Relaxed structures: K2AlGaSe4

The Al and Ga atoms of K2AlGaSe4 were arranged in different patterns on the sites that they share. All patterns used one cell of 24 atoms with 6 of these sites, and the atoms and the lattice relaxed.

K2AlGaSe4 (C2), C2 order with 100% unlike pairs, relaxed in HSE06 (VASP):
{"group": "C2", "cell": {"a": 8.462, "b": 11.025, "c": 6.208, "beta": 120.73}, "sites": [["Al", "2b", 0, 0.5059, 0.5], ["Ga", "2a", 0, 0.4942, 0], ["K", "2a", 0, 0.8673, 0], ["K", "2b", 0, 0.1314, 0.5], ["Se", "4c", 0.1852, 0.6138, 0.885], ["Se", "4c", 0.1856, 0.3867, 0.3904]]}

K2AlGaSe4 (C2), C2 order with 100% unlike pairs, relaxed in PBEsol (VASP):
{"group": "C2", "cell": {"a": 8.168, "b": 10.775, "c": 6.159, "beta": 120.22}, "sites": [["Al", "2b", 0, 0.5062, 0.5], ["Ga", "2a", 0, 0.4939, 0], ["K", "2a", 0, 0.8699, 0], ["K", "2b", 0, 0.129, 0.5], ["Se", "4c", 0.1918, 0.6182, 0.8849], ["Se", "4c", 0.1923, 0.3823, 0.389]]}

K2AlGaSe4 (C2), C2 order with 100% unlike pairs, relaxed in r2SCAN (VASP):
{"group": "C2", "cell": {"a": 8.291, "b": 10.947, "c": 6.186, "beta": 120.52}, "sites": [["Al", "2b", 0, 0.5064, 0.5], ["Ga", "2a", 0, 0.4937, 0], ["K", "2a", 0, 0.8682, 0], ["K", "2b", 0, 0.1304, 0.5], ["Se", "4c", 0.1887, 0.6155, 0.885], ["Se", "4c", 0.1893, 0.3851, 0.3903]]}

K2AlGaSe4 (P1), relaxed in PBEsol (VASP):
24
Lattice="0.9615 -5.3853 5.3271 0.9606 5.3843 5.3263 -11.2962 0.0005 5.2849" pbc="T T T"
K -2.347 -1.405 3.966
Ga -6.433 -0.069 3.984
Se -0.192 1.281 4.619
Se -1.972 4.097 6.012
Se -6.077 -1.257 6.064
Al -7.992 0.083 6.638
K -3.9 1.383 6.62
K 0.185 -3.99 6.659
Al 0.178 0.064 6.663
Se -9.909 -1.251 7.222
Se -1.738 -1.275 7.235
Se -5.823 4.096 7.242
Se -3.55 -4.117 8.688
Se -7.631 1.295 8.688
Se 0.538 1.254 8.718
K -5.476 -1.393 9.309
Al -1.38 -0.082 9.29
Ga -9.556 -0.048 9.293
K -9.559 3.993 9.296
Se -7.397 -4.108 9.91
Se -3.298 1.249 9.871
Se -9.195 -1.259 11.361
Ga -2.94 0.051 11.945
K -7.026 1.397 11.965

K2AlGaSe4 (P1), relaxed in r2SCAN (VASP):
24
Lattice="0.9805 -5.4701 5.3345 0.9787 5.4678 5.3324 -11.4676 0.0009 5.2831" pbc="T T T"
K -2.381 -1.44 3.971
Ga -6.533 -0.07 3.982
Se -0.164 1.262 4.62
Se -2.022 4.2 6.02
Se -6.196 -1.248 6.069
Al -8.113 0.079 6.639
K -3.954 1.426 6.627
K 0.195 -4.037 6.666
Al 0.186 0.065 6.672
Se -1.729 -1.263 7.245
Se -10.028 -1.249 7.214
Se -5.879 4.194 7.237
Se -3.627 -4.204 8.707
Se 0.523 1.247 8.728
Se -7.773 1.278 8.692
K -5.554 -1.431 9.315
Ga -9.698 -0.062 9.295
Al -1.392 -0.078 9.3
K -9.707 4.033 9.3
Se -7.483 -4.205 9.917
Se -3.31 1.245 9.875
Se -9.361 -1.252 11.376
Ga -2.973 0.063 11.961
K -7.128 1.43 11.972

K2AlGaSe4 (C2), C2 order with 33% unlike pairs, relaxed in HSE06 (VASP):
{"group": "C2", "cell": {"a": 10.885, "b": 11.024, "c": 12.805, "beta": 103.47}, "sites": [["Al", "2b", 0, 0.5887, 0.5], ["Al", "4c", 0.1644, 0.5777, 0.3347], ["Ga", "2a", 0, 0.0769, 0], ["Ga", "4c", 0.169, 0.0895, 0.8318], ["K", "2a", 0, 0.4524, 0], ["K", "2b", 0, 0.2163, 0.5], ["K", "4c", 0.1645, 0.9512, 0.335], ["K", "4c", 0.1688, 0.7152, 0.8316], ["Se", "4c", 0.0231, 0.197, 0.1617], ["Se", "4c", 0.0254, 0.4701, 0.6604], ["Se", "4c", 0.1391, 0.6971, 0.1747], ["Se", "4c", 0.1455, 0.97, 0.6698], ["Se", "4c", 0.1899, 0.6961, 0.4953], ["Se", "4c", 0.192, 0.9691, 0.9932]]}

K2AlGaSe4 (C2), C2 order with 33% unlike pairs, relaxed in PBEsol (VASP):
{"group": "C2", "cell": {"a": 10.826, "b": 10.77, "c": 12.474, "beta": 104.89}, "sites": [["Al", "2a", 0, 0.4224, 0], ["Al", "4c", 0.1641, 0.4107, 0.8341], ["Ga", "2b", 0, 0.91, 0.5], ["Ga", "4c", 0.1694, 0.9231, 0.3323], ["K", "2a", 0, 0.0469, 0], ["K", "2b", 0, 0.2882, 0.5], ["K", "4c", 0.1639, 0.7871, 0.834], ["K", "4c", 0.1695, 0.546, 0.3327], ["Se", "4c", 0.0244, 0.0349, 0.6658], ["Se", "4c", 0.028, 0.2991, 0.1654], ["Se", "4c", 0.1368, 0.5348, 0.6692], ["Se", "4c", 0.1437, 0.7987, 0.1661], ["Se", "4c", 0.1921, 0.5338, 0.9996], ["Se", "4c", 0.1939, 0.7981, 0.498]]}

K2AlGaSe4 (C2), C2 order with 33% unlike pairs, relaxed in r2SCAN (VASP):
{"group": "C2", "cell": {"a": 10.845, "b": 10.936, "c": 12.627, "beta": 104.37}, "sites": [["Al", "2b", 0, 0.5891, 0.5], ["Al", "4c", 0.1643, 0.5771, 0.3345], ["Ga", "2a", 0, 0.0768, 0], ["Ga", "4c", 0.1688, 0.0899, 0.8318], ["K", "2a", 0, 0.4535, 0], ["K", "2b", 0, 0.215, 0.5], ["K", "4c", 0.1642, 0.9522, 0.3344], ["K", "4c", 0.169, 0.7141, 0.8324], ["Se", "4c", 0.0243, 0.1991, 0.1639], ["Se", "4c", 0.0268, 0.4685, 0.6628], ["Se", "4c", 0.1379, 0.6987, 0.1721], ["Se", "4c", 0.1444, 0.968, 0.6678], ["Se", "4c", 0.1911, 0.6976, 0.4974], ["Se", "4c", 0.1931, 0.9675, 0.9956]]}
